Relaxed point defects in NaPd3S4 (Pm-3n)

Each is one defect in a periodic cell, named by the atoms that it adds and removes. Nearby atoms may have rearranged, and its site needn't be the most stable one. Unless it was free, the lattice is the bulk crystal's, which may come from another functional.

One S vacancy (Na6Pd18S23), relaxed in r2SCAN:
47
Lattice="-6.6221 0 6.6221 6.6221 -6.6221 0 19.8663 0 0" pbc="T T T"
Na 19.914 -6.574 0.048
Pd 23.19 -4.992 0.015
Pd 9.938 -1.687 0.014
Pd 16.553 -1.656 0.002
S 5.098 -5.013 1.581
S 14.838 -5.028 1.594
S 18.211 -4.958 1.647
Pd 19.882 -3.298 1.63
S 11.618 -1.634 1.649
S 1.581 -1.525 1.609
S 11.458 -4.892 1.702
S 21.584 -4.905 1.717
Pd 13.231 -3.326 1.681
Pd 6.501 -3.19 1.656
S 8.324 -1.787 1.73
S 14.891 -1.656 1.664
S 18.189 -1.685 1.662
S 4.905 -1.594 1.656
Pd 11.557 -6.608 3.316
Pd 18.211 -6.62 3.309
Pd 21.496 -6.607 3.324
Na 16.507 -3.359 3.263
Na 3.319 -3.303 3.319
Pd -1.624 -0.005 3.297
Pd 8.303 -0.013 3.296
Na 9.984 -3.26 3.362
Pd 1.656 -0.121 3.432
S 8.352 -4.92 4.836
S 5.028 -4.967 4.905
S 18.181 -4.96 4.945
Pd 6.636 -3.306 4.935
S -1.695 -1.695 4.927
S 14.906 -1.677 4.937
S 11.61 -4.973 4.996
S 14.908 -4.975 4.967
Pd -0.005 -3.325 4.999
Pd 13.246 -3.313 4.967
S 1.656 -1.717 5.028
S 11.589 -1.656 4.967
S 5.006 -1.616 5.006
S 8.271 -1.626 4.988
S 1.609 -5.041 5.098
Pd 3.432 -4.967 6.501
Pd 9.918 -4.941 6.609
Pd -3.325 -1.624 6.617
Na 13.193 -0.051 6.571
Na -0.008 -0.008 6.614
